Relaxed structures from a DFT study of these cases:
- a Zn vacancy near the interface of amorphous HfO2 on amorphous InGaZn4O7
- a Zn vacancy with added H near the interface of amorphous HfO2 on amorphous InGaZn4O7

They can include metastable forms and reference structures, such as a clean host or a free molecule. Learned potentials proposed many of the starting structures, and made any amorphous part.

A periodic cell (Ga11HHf40In11O157Zn43, charge -1), relaxed in r2SCAN:
263
Lattice="11 0 0 0 11 0 0 0 26.5684" pbc="T T T"
O 4.377 8.599 0.13
O 10.935 7.103 0.554
O 2.938 6.469 0.662
In 1.456 2.504 0.847
O 6.762 8.959 0.919
O 9.712 9.483 0.885
Zn 7.342 7.101 1.123
Zn 0.151 10.77 1.07
O 6.173 5.541 1.322
Zn 5.898 1.783 1.425
O 1.277 4.469 1.478
Zn 2.864 8.359 1.46
O 1.856 9.951 1.51
O 5.162 10.969 1.52
In 7.985 10.5 1.59
O 10.856 1.565 2.04
Zn 4.427 6.024 1.972
Zn 3.322 0.057 2.159
Zn 10.166 7.925 2.188
O 7.804 1.433 2.322
O 2.63 1.864 2.474
Zn 5.543 9.138 2.523
O 5.416 3.233 2.583
O 8.909 4.12 2.708
Zn 6.934 4.37 2.709
Ga 9.3 2.352 2.803
O 8.43 7.251 2.787
O 4.24 7.801 2.885
Zn 1.48 5.178 3.217
O 3.461 5.42 3.613
O 7.056 9.955 3.586
Zn 0.995 1.848 3.717
In 3.75 3.216 3.74
O 0.133 6.52 3.658
O 10.272 9.187 3.919
O 4.005 10.601 4.012
In 9.055 5.728 4.143
Zn 5.806 0.257 4.376
O 1.732 3.532 4.449
O 9.978 1.886 4.542
Zn 8.237 8.738 4.512
O 7.099 4.904 4.631
Ga 3.627 7.041 4.633
O 2.211 8.371 4.577
Ga 0.423 7.973 4.772
Zn 10.177 10.944 4.774
O 5.056 2.081 5.035
O 1.286 0.313 5.093
Ga 2.76 10.048 5.177
Zn 6.394 3.38 5.491
O 8.299 7.216 5.686
O 5.079 7.405 5.71
Zn 1.082 4.73 5.922
O 10.075 4.995 5.885
Zn 9.597 3.098 6.128
Zn 6.551 6.164 6.115
O 8.92 10.361 6.131
O 2.435 6.122 6.263
O 6.037 10.858 6.367
Ga 1.211 1.406 6.627
O 0.136 7.954 6.581
O 7.801 2.432 6.729
Zn 4.725 1.327 6.779
Zn 5.396 9.001 6.755
Ga 7.72 0.506 6.936
O 0.51 3.058 6.945
O 5.37 4.532 6.88
O 3.318 9.501 6.89
O 2.886 1.149 7.343
In 9.491 6.627 7.36
Zn 3.743 5.338 7.528
Zn 10.295 9.589 7.451
Zn 2.03 7.721 7.557
O 0.056 0.408 7.666
O 7.652 5.561 7.984
In 6.598 3.686 8.428
O 6.382 8.377 8.359
Ga 2.695 10.525 8.449
O 5.254 2.04 8.514
O 7.681 0.294 8.745
Zn 0.693 3.957 8.744
O 10.732 5.641 8.774
O 9.466 8.396 8.781
O 1.423 9.2 8.791
O 2.649 4.215 8.911
O 3.506 6.973 8.867
Zn 3.348 2.417 9.229
Ga 0.229 1.006 9.413
Zn 4.684 8.419 9.481
In 6.74 6.496 9.619
O 4.197 10.297 9.598
Zn 5.763 0.572 9.677
O 2.043 0.864 9.763
O 10.701 2.682 9.826
In 7.813 9.373 9.795
O 5.364 4.907 9.986
O 10.044 10.961 10.316
Zn 8.312 1.384 10.409
O 7.406 3.146 10.404
In 3.293 5.609 10.503
Ga 10.282 5.975 10.496
In 0.152 9.114 10.48
O 8.441 6.157 10.889
O 6.087 8.035 10.883
O 4.117 2.082 11.032
O 0.657 7.143 11.022
O 6.979 10.988 11.112
Zn 5.589 3.381 11.336
O 9.059 8.887 11.512
In 3.277 10.969 11.537
Zn 8.438 4.293 11.652
Zn 10.812 2.694 11.78
O 10.432 4.626 11.756
O 1.433 10.067 11.916
H 0.989 7.24 11.999
O 2.276 4.542 12.053
O 3.925 6.639 12.223
Zn 9.415 10.691 12.239
O 9.121 1.662 12.292
Zn 2.792 2.659 12.417
Zn 8.282 7.448 12.535
O 4.713 9.761 12.549
Ga 5.132 7.946 12.605
Zn 6.388 10.766 12.94
O 1.023 1.934 13.033
Zn 0.692 5.338 13.13
O 5.217 3.953 13.165
O 6.579 7.059 13.431
O 3.733 0.986 13.453
Zn 3.582 5.165 13.537
O 1.32 7.179 13.483
O 8.197 4.12 13.577
Zn 0.993 10.954 13.67
O 6.578 1.582 13.804
Ga 8.287 2.283 13.864
O 9.483 6.702 13.89
O 10.172 10.024 13.886
Zn 6.493 5.124 13.957
Zn 10.73 8.149 14.187
O 7.179 9.595 14.307
O 3.009 3.264 14.426
Zn 4.082 10.295 14.578
Hf 4.846 2.257 14.666
O 10.957 4.304 14.68
O 4.537 8.252 14.664
O 2.161 9.829 14.834
Hf 1.199 2.755 15.034
Hf 2.502 7.766 15.118
O 9.295 1.529 15.202
Hf 9.27 5.293 15.32
O 3.074 5.832 15.357
Hf 8.763 10.315 15.416
Hf 6.53 7.868 15.509
O 7.249 5.913 15.629
O 0.974 0.943 15.67
O 4.776 0.694 16.012
O 5.147 3.802 16.012
O 0.628 7.853 16
O 8.199 3.784 16.238
O 8.474 8.358 16.155
O 7.56 0.437 16.612
O 10.322 9.975 16.62
Hf 1.372 10.282 16.843
O 1.897 3.392 16.869
Hf 3.436 4.749 17.039
O 5.293 6.5 16.995
O 2.903 8.716 17.011
O 5.868 9.073 17.019
O 9.792 6.009 17.123
Hf 8.75 2.09 17.206
Hf 6.595 4.707 17.368
Hf 10.183 7.997 17.438
Hf 5.817 0.047 17.663
O 1.957 0.694 18.107
O 10.249 3.499 18.073
Hf 4.392 7.907 18.117
O 10.113 0.999 18.318
O 7.227 2.821 18.316
O 2.946 6.212 18.368
Hf 0.907 2.297 18.527
O 4.856 4.246 18.482
O 0.528 9.25 18.559
O 7.659 5.829 18.747
O 8.84 8.627 18.94
O 4.61 9.879 18.916
O 7.392 0.204 19.075
O 5.064 1.483 19.213
Hf 9.555 5.119 19.18
O 0.208 6.736 19.281
O 2.238 3.752 19.355
Hf 9.268 10.606 19.579
O 5.584 7.43 19.798
Hf 4.148 3.223 20.071
Hf 1.79 5.637 20.112
Hf 7.15 1.976 20.306
Hf 7.629 7.659 20.25
O 8.603 3.619 20.372
Hf 1.052 8.777 20.382
O 0.565 1.967 20.521
Hf 4.319 10.95 20.546
O 2.356 10.307 20.597
O 2.676 7.55 20.677
O 10.883 4.65 20.773
O 8.915 1.108 20.861
O 8.925 6.38 20.951
O 10.816 10.315 21.017
O 5.856 3.395 21.12
O 3.304 1.65 21.181
O 3.571 5.02 21.209
O 8.289 9.498 21.289
O 6.106 0.512 21.455
Hf 9.952 2.731 21.573
Hf 4.662 7.317 21.642
Hf 1.548 0.729 21.845
O 4.688 9.401 21.857
O 6.68 7.934 22.14
O 10.92 7.942 22.054
O 1.368 5.891 22.331
Hf 10.171 5.878 22.48
O 7.837 2.52 22.686
O 5.723 5.848 22.658
Hf 6.571 9.994 22.682
Hf 9.868 9.835 22.846
O 1.706 3.208 22.939
O 10.803 1.124 22.956
Hf 6.506 4.034 22.986
O 1.543 9.707 23.004
Hf 2.923 4.641 23.144
O 10.273 3.912 23.222
O 3.555 7.27 23.36
Hf 1.524 7.681 23.438
O 8.25 5.454 23.462
O 4.591 3.45 23.638
O 8.253 10.849 23.557
O 2.345 0.962 23.788
O 8.823 8.225 23.768
Hf 7.079 7.054 24.088
O 5.697 0.588 24.261
Hf 0.501 2.454 24.489
O 10.95 6.707 24.484
O 6.041 8.876 24.494
Hf 7.736 1.472 24.65
O 10.727 9.675 24.759
Hf 4.038 1.855 24.866
Zn 9.103 4.115 24.912
O 2.446 5.651 24.862
O 7.145 3.543 24.99
Hf 1.799 10.412 25.002
O 9.517 2.073 25.125
O 5.575 6.096 25.262
O 2.12 8.395 25.266
Hf 3.887 7.146 25.468
O 2.359 2.899 25.575
Hf 9.83 8.077 25.644
O 10.955 4.095 25.751
O 3.63 10.998 25.776
O 8.161 6.994 25.912
O 0.794 0.864 26.064
Hf 5.541 10.167 26.063
O 7.269 0.376 26.328
Zn 5.882 4.384 26.282
O 5.057 2.597 26.401
Hf 1.073 5.631 26.404

A periodic cell (Ga11HHf40In11O157Zn43, charge -1), relaxed in r2SCAN:
263
Lattice="11 0 0 0 11 0 0 0 26.5684" pbc="T T T"
O 4.378 8.607 0.142
O 10.944 7.101 0.549
O 2.942 6.47 0.667
In 1.454 2.499 0.853
O 6.762 8.956 0.916
O 9.712 9.479 0.878
Zn 7.33 7.094 1.105
Zn 0.152 10.767 1.058
O 6.165 5.532 1.323
Zn 5.892 1.779 1.428
O 1.281 4.466 1.48
Zn 2.854 8.355 1.459
O 1.85 9.946 1.522
O 5.156 10.966 1.518
In 7.984 10.496 1.582
O 10.85 1.558 2.032
Zn 4.418 6.012 1.975
Zn 3.318 0.051 2.162
Zn 10.173 7.916 2.177
O 7.791 1.426 2.314
O 2.614 1.849 2.488
Zn 5.526 9.137 2.507
O 5.396 3.215 2.6
O 8.891 4.108 2.67
Zn 6.914 4.349 2.7
Ga 9.291 2.343 2.781
O 8.424 7.247 2.767
O 4.234 7.792 2.886
Zn 1.466 5.171 3.224
O 3.45 5.411 3.617
O 0.117 6.519 3.638
O 7.044 9.95 3.58
Zn 0.975 1.836 3.73
In 3.728 3.204 3.753
O 10.257 9.176 3.915
O 3.998 10.565 4.011
In 9.038 5.702 4.105
Zn 5.793 0.231 4.395
O 1.712 3.526 4.447
Zn 8.212 8.682 4.435
O 9.955 1.865 4.52
O 7.085 4.868 4.623
Ga 3.618 7.033 4.621
O 2.193 8.35 4.593
Ga 0.401 7.956 4.772
Zn 10.146 10.93 4.753
O 5.015 2.039 5.045
O 1.283 0.301 5.113
Ga 2.746 10.029 5.175
Zn 6.362 3.344 5.472
O 8.27 7.193 5.64
O 5.056 7.386 5.716
O 10.05 4.956 5.825
Zn 1.045 4.693 5.931
Zn 9.563 3.072 6.107
Zn 6.514 6.126 6.099
O 8.929 10.383 6.152
O 2.393 6.09 6.271
O 6.031 10.848 6.394
O 0.1 7.926 6.579
Ga 1.191 1.349 6.669
O 7.774 2.418 6.728
Zn 4.681 1.295 6.793
O 5.313 4.467 6.849
Zn 5.38 8.986 6.755
O 0.459 2.992 6.923
O 3.311 9.517 6.893
Ga 7.714 0.501 6.956
In 9.438 6.583 7.301
Zn 10.242 9.553 7.442
O 2.856 1.154 7.451
Zn 3.702 5.28 7.514
Zn 2.017 7.678 7.543
O 0.128 0.299 7.744
O 7.564 5.562 7.926
In 6.562 3.67 8.409
O 6.365 8.374 8.355
O 5.251 2.003 8.521
Ga 2.676 10.467 8.493
Zn 0.648 3.842 8.739
O 10.542 5.423 8.651
O 7.752 0.278 8.771
O 3.517 6.935 8.833
O 9.431 8.335 8.768
O 1.47 9.089 8.84
O 2.593 4.169 8.898
Zn 3.334 2.387 9.233
Ga 0.254 0.888 9.499
Zn 4.654 8.396 9.473
Zn 5.792 0.529 9.635
In 6.67 6.471 9.594
O 4.218 10.278 9.602
In 7.777 9.326 9.815
O 2.056 0.741 9.897
O 10.7 2.562 9.862
O 5.304 4.881 9.945
Zn 8.274 1.397 10.435
O 7.364 3.144 10.394
Ga 10.156 5.849 10.365
In 0.066 8.844 10.419
O 10.174 10.77 10.403
In 3.231 5.615 10.473
O 8.344 6.103 10.858
O 0.514 6.923 10.937
O 6.056 8.02 10.869
O 4.071 2.116 11.05
O 6.96 10.974 11.108
Zn 5.557 3.408 11.328
O 8.98 8.826 11.525
In 3.355 0.003 11.558
Zn 8.383 4.273 11.676
O 10.367 4.586 11.731
Zn 10.799 2.709 11.833
O 2.232 4.586 12.028
O 1.565 9.792 11.978
O 3.917 6.638 12.192
Zn 9.404 10.628 12.222
O 9.108 1.622 12.272
Zn 2.749 2.704 12.412
Zn 8.279 7.366 12.543
H 1.776 8.973 12.484
Ga 5.13 7.93 12.592
O 4.714 9.744 12.564
Zn 0.722 5.82 12.692
Zn 6.387 10.757 12.945
O 1.028 1.882 13.045
O 5.208 3.971 13.153
O 6.558 7.052 13.45
O 3.727 0.971 13.471
Zn 3.546 5.195 13.524
O 8.177 4.116 13.597
O 1.444 7.433 13.558
O 6.563 1.586 13.779
Ga 8.278 2.277 13.843
Zn 0.951 0.049 13.853
O 9.562 6.708 13.863
O 10.203 10.049 13.872
Zn 6.471 5.106 14.012
Zn 10.756 8.18 14.246
O 7.179 9.599 14.304
O 3.02 3.294 14.382
Zn 4.092 10.316 14.635
Hf 4.847 2.279 14.654
O 10.924 4.286 14.716
O 4.532 8.295 14.715
O 2.152 9.9 14.923
Hf 1.21 2.842 15.044
O 9.272 1.513 15.175
Hf 2.523 7.798 15.23
Hf 9.319 5.303 15.32
O 3.085 5.856 15.357
Hf 8.754 10.337 15.394
Hf 6.524 7.871 15.519
O 7.269 5.927 15.639
O 0.941 1.043 15.758
O 4.798 0.733 16.026
O 5.177 3.83 15.989
O 0.637 7.854 16.077
O 8.476 8.366 16.141
O 8.233 3.801 16.25
O 7.573 0.444 16.614
O 10.32 9.992 16.577
O 1.942 3.443 16.87
Hf 1.355 10.345 16.912
Hf 3.479 4.794 17.041
O 5.296 6.522 16.997
O 5.879 9.092 17.027
O 2.885 8.794 17.123
Hf 8.776 2.098 17.195
O 9.804 6.032 17.152
Hf 6.628 4.712 17.369
Hf 10.148 8.035 17.436
Hf 5.845 0.071 17.678
O 10.268 3.518 18.084
Hf 4.42 7.942 18.145
O 2.008 0.737 18.15
O 10.15 1.015 18.302
O 7.252 2.823 18.31
O 2.972 6.239 18.371
Hf 0.937 2.34 18.522
O 4.885 4.25 18.479
O 0.399 9.37 18.612
O 7.663 5.83 18.759
O 8.799 8.649 18.931
O 4.67 9.894 18.947
O 7.435 0.221 19.072
O 5.089 1.494 19.224
Hf 9.56 5.129 19.186
O 0.27 6.827 19.332
O 2.262 3.774 19.366
Hf 9.327 10.61 19.567
O 5.599 7.437 19.811
Hf 4.171 3.231 20.07
Hf 1.822 5.662 20.12
Hf 7.177 1.973 20.305
Hf 7.639 7.677 20.264
O 8.621 3.632 20.371
Hf 1.045 8.762 20.378
O 0.588 1.982 20.517
O 2.37 10.303 20.584
Hf 4.331 10.961 20.56
O 2.705 7.572 20.679
O 10.905 4.674 20.76
O 8.95 1.115 20.852
O 8.951 6.399 20.946
O 10.843 10.325 21.044
O 5.878 3.402 21.117
O 3.316 1.661 21.186
O 3.602 5.046 21.207
O 8.316 9.504 21.297
O 6.129 0.516 21.456
Hf 9.976 2.738 21.567
Hf 4.673 7.332 21.651
Hf 1.56 0.722 21.832
O 4.695 9.415 21.876
O 6.689 7.95 22.148
O 10.933 7.963 22.066
O 1.389 5.911 22.328
Hf 10.194 5.886 22.476
O 7.855 2.522 22.683
O 5.738 5.859 22.668
Hf 6.577 10.008 22.696
Hf 9.866 9.846 22.845
O 10.821 1.141 22.951
O 1.736 3.246 22.96
Hf 6.529 4.041 22.978
O 1.594 9.713 23.009
Hf 2.959 4.673 23.146
O 10.293 3.922 23.214
O 3.565 7.264 23.369
Hf 1.536 7.697 23.445
O 8.266 5.462 23.452
O 4.614 3.461 23.641
O 8.261 10.86 23.565
O 2.344 0.982 23.787
O 8.825 8.234 23.776
Hf 7.088 7.056 24.088
O 5.705 0.587 24.254
Hf 0.526 2.462 24.482
O 10.96 6.71 24.481
O 6.042 8.874 24.503
Hf 7.748 1.484 24.654
O 10.747 9.669 24.749
Hf 4.044 1.866 24.86
Zn 9.121 4.121 24.903
O 2.462 5.652 24.873
O 7.162 3.554 24.984
Hf 1.812 10.419 24.998
O 9.531 2.079 25.117
O 5.585 6.104 25.271
O 2.132 8.4 25.275
Hf 3.897 7.152 25.477
O 2.376 2.896 25.594
Hf 9.839 8.077 25.638
O 10.968 4.095 25.748
O 3.639 0.006 25.769
O 8.174 6.986 25.91
O 0.801 0.864 26.061
Hf 5.544 10.172 26.06
O 7.273 0.374 26.324
Zn 5.889 4.385 26.271
O 5.077 2.595 26.395
Hf 1.084 5.628 26.405

A periodic cell (Ga11HHf40In11O157Zn43, charge -1), relaxed in r2SCAN:
263
Lattice="11 0 0 0 11 0 0 0 26.5684" pbc="T T T"
O 4.384 8.606 0.139
O 10.947 7.103 0.547
O 2.953 6.463 0.666
In 1.464 2.494 0.865
O 6.766 8.952 0.911
O 9.717 9.479 0.874
Zn 7.343 7.09 1.107
Zn 0.155 10.766 1.063
O 6.173 5.532 1.314
Zn 5.889 1.778 1.438
O 1.283 4.463 1.488
Zn 2.87 8.349 1.474
O 1.867 9.947 1.48
O 5.166 10.962 1.52
In 7.986 10.489 1.587
O 10.854 1.553 2.03
Zn 4.426 5.995 1.983
Zn 3.326 0.042 2.166
Zn 10.179 7.913 2.187
O 7.79 1.422 2.31
O 2.621 1.839 2.493
Zn 5.54 9.116 2.514
O 5.378 3.233 2.573
O 8.891 4.095 2.67
Zn 6.915 4.341 2.696
Ga 9.292 2.331 2.788
O 8.433 7.237 2.756
O 4.241 7.777 2.886
Zn 1.466 5.157 3.239
O 3.45 5.398 3.617
O 0.121 6.506 3.646
O 7.054 9.937 3.579
Zn 0.977 1.826 3.732
In 3.734 3.196 3.763
O 10.272 9.158 3.918
O 4.001 10.551 4.01
In 9.036 5.697 4.101
Zn 5.799 0.215 4.388
O 9.96 1.846 4.52
O 1.716 3.511 4.455
Zn 8.233 8.707 4.483
O 7.081 4.855 4.617
Ga 3.609 7.012 4.636
O 2.199 8.341 4.571
Ga 0.412 7.94 4.786
Zn 10.172 10.909 4.781
O 5.04 2.026 5.023
O 1.284 0.286 5.097
Ga 2.748 10.014 5.176
Zn 6.381 3.328 5.478
O 8.272 7.172 5.624
O 5.058 7.372 5.711
O 10.05 4.937 5.823
Zn 1.045 4.679 5.945
Zn 9.566 3.054 6.107
Zn 6.508 6.109 6.092
O 8.928 10.333 6.144
O 2.397 6.082 6.258
O 6.036 10.827 6.386
O 0.133 7.913 6.595
Ga 1.196 1.336 6.658
O 7.78 2.39 6.714
Zn 4.705 1.292 6.778
O 5.293 4.44 6.842
Zn 5.376 8.969 6.755
Ga 7.725 0.472 6.941
O 0.457 2.973 6.932
O 3.298 9.488 6.894
In 9.429 6.561 7.292
O 2.876 1.134 7.393
Zn 3.685 5.26 7.516
Zn 10.245 9.504 7.505
Zn 2.006 7.674 7.576
O 0.134 0.258 7.71
O 7.547 5.534 7.913
In 6.544 3.662 8.413
O 6.345 8.371 8.359
O 5.26 1.98 8.516
Ga 2.692 10.479 8.479
O 10.57 5.445 8.657
O 9.355 8.244 8.703
O 7.777 0.263 8.758
Zn 0.607 3.823 8.76
O 3.507 6.921 8.838
O 2.567 4.153 8.898
O 1.51 9.097 8.908
Zn 3.336 2.382 9.219
Ga 0.239 0.848 9.467
Zn 4.644 8.396 9.475
Zn 5.824 0.508 9.634
In 6.668 6.475 9.573
O 4.225 10.287 9.606
O 2.054 0.797 9.828
O 10.583 2.501 9.804
In 7.842 9.298 9.79
O 5.306 4.871 9.953
Ga 10.16 5.967 10.341
Zn 8.321 1.416 10.386
O 7.364 3.136 10.394
O 10.197 10.696 10.38
In 3.236 5.602 10.479
In 0.362 8.941 10.692
O 8.342 6.114 10.842
O 6.028 7.994 10.868
O 4.099 2.094 11.03
O 0.55 6.943 10.993
O 7.018 10.958 11.101
Zn 5.563 3.395 11.335
In 3.365 0 11.549
O 8.994 8.791 11.527
Zn 8.402 4.285 11.633
O 10.376 4.599 11.647
Zn 10.773 2.716 11.757
O 2.257 4.535 12.005
O 1.591 9.991 12.089
O 3.909 6.6 12.228
Zn 9.312 10.596 12.184
O 9.122 1.589 12.268
Zn 2.774 2.671 12.391
Zn 8.28 7.359 12.541
Ga 5.129 7.898 12.589
O 4.74 9.725 12.586
Zn 0.711 5.687 12.692
Zn 6.407 10.76 12.923
O 1.004 1.947 12.978
O 5.214 3.94 13.18
O 6.573 7.035 13.441
O 3.779 0.981 13.453
Zn 3.525 5.151 13.546
H 2.135 9.481 13.495
O 8.205 4.101 13.564
Zn 0.809 0.083 13.653
O 1.386 7.14 13.741
O 6.599 1.574 13.811
Ga 8.315 2.266 13.842
O 9.526 6.689 13.892
O 10.148 9.992 13.862
Zn 6.501 5.101 13.957
Zn 10.774 8.132 14.226
O 7.13 9.594 14.321
O 2.991 3.257 14.385
O 2.283 9.636 14.488
Zn 4.203 10.256 14.598
Hf 4.851 2.26 14.65
O 10.92 4.211 14.71
O 4.547 8.183 14.727
Hf 1.191 2.733 14.998
O 9.341 1.519 15.183
Hf 9.327 5.257 15.3
Hf 2.555 7.651 15.279
O 3.121 5.739 15.438
Hf 8.719 10.336 15.378
O 1.097 0.803 15.533
Hf 6.514 7.831 15.521
O 7.264 5.888 15.619
O 4.771 0.674 16.001
O 5.118 3.767 16.067
O 0.666 8.073 16.118
O 8.471 8.365 16.127
O 8.211 3.779 16.241
O 7.531 0.495 16.557
O 10.224 10.062 16.651
O 1.879 3.301 16.844
Hf 1.293 10.282 16.902
O 5.37 6.566 17.023
O 2.922 8.885 17.015
O 5.885 9.107 17.02
Hf 3.41 4.659 17.123
O 9.844 6.051 17.106
Hf 8.74 2.09 17.202
Hf 6.61 4.725 17.358
Hf 10.098 8.05 17.424
Hf 5.831 0.073 17.655
O 1.892 0.706 18.109
O 10.265 3.546 18.078
Hf 4.429 7.955 18.131
O 10.137 1.068 18.324
O 7.245 2.853 18.328
O 2.958 6.274 18.312
O 4.89 4.292 18.524
Hf 0.895 2.34 18.551
O 0.356 9.39 18.634
O 7.686 5.841 18.743
O 8.778 8.654 18.922
O 4.659 9.9 18.94
O 7.459 0.253 19.026
O 5.074 1.503 19.209
Hf 9.568 5.136 19.182
O 2.304 3.82 19.258
O 0.272 6.842 19.334
Hf 9.333 10.611 19.56
O 5.594 7.453 19.799
Hf 4.183 3.242 20.093
Hf 1.827 5.686 20.102
Hf 7.189 1.986 20.299
Hf 7.637 7.678 20.264
O 8.633 3.644 20.377
Hf 1.042 8.774 20.387
O 0.609 2.009 20.544
O 2.715 7.581 20.647
O 2.368 10.316 20.572
Hf 4.331 10.972 20.552
O 10.926 4.679 20.748
O 8.956 1.119 20.849
O 8.958 6.409 20.945
O 5.889 3.405 21.122
O 10.85 10.344 21.052
O 3.314 1.671 21.186
O 3.584 5.034 21.199
O 8.323 9.513 21.282
O 6.138 0.519 21.43
Hf 9.973 2.743 21.581
Hf 4.674 7.357 21.65
Hf 1.564 0.719 21.849
O 4.69 9.433 21.877
O 6.688 7.97 22.142
O 10.935 7.981 22.068
O 1.392 5.931 22.319
Hf 10.201 5.894 22.473
O 5.74 5.87 22.64
O 7.862 2.534 22.68
Hf 6.576 10.027 22.697
Hf 9.863 9.859 22.847
O 10.824 1.148 22.958
O 1.741 3.26 22.979
Hf 6.539 4.058 22.981
O 1.621 9.719 23.009
Hf 2.96 4.69 23.148
O 10.296 3.937 23.212
O 8.265 5.474 23.445
O 3.561 7.261 23.36
Hf 1.531 7.706 23.456
O 4.618 3.478 23.641
O 8.262 10.877 23.557
O 2.347 0.99 23.794
O 8.819 8.255 23.777
Hf 7.09 7.069 24.085
O 5.713 0.592 24.236
Hf 0.534 2.465 24.495
O 10.951 6.716 24.473
O 6.039 8.881 24.496
Hf 7.748 1.494 24.662
O 10.762 9.664 24.738
Hf 4.053 1.876 24.858
Zn 9.13 4.133 24.905
O 2.452 5.662 24.872
O 7.173 3.567 24.981
Hf 1.827 10.422 25.011
O 9.534 2.087 25.116
O 5.585 6.102 25.252
O 2.14 8.402 25.279
Hf 3.899 7.152 25.479
O 2.388 2.897 25.608
Hf 9.839 8.083 25.642
O 10.974 4.101 25.747
O 3.654 0.013 25.765
O 8.175 6.988 25.902
O 0.804 0.868 26.059
Hf 5.551 10.171 26.064
O 7.285 0.365 26.316
Zn 5.899 4.388 26.272
O 5.105 2.586 26.382
Hf 1.09 5.627 26.421
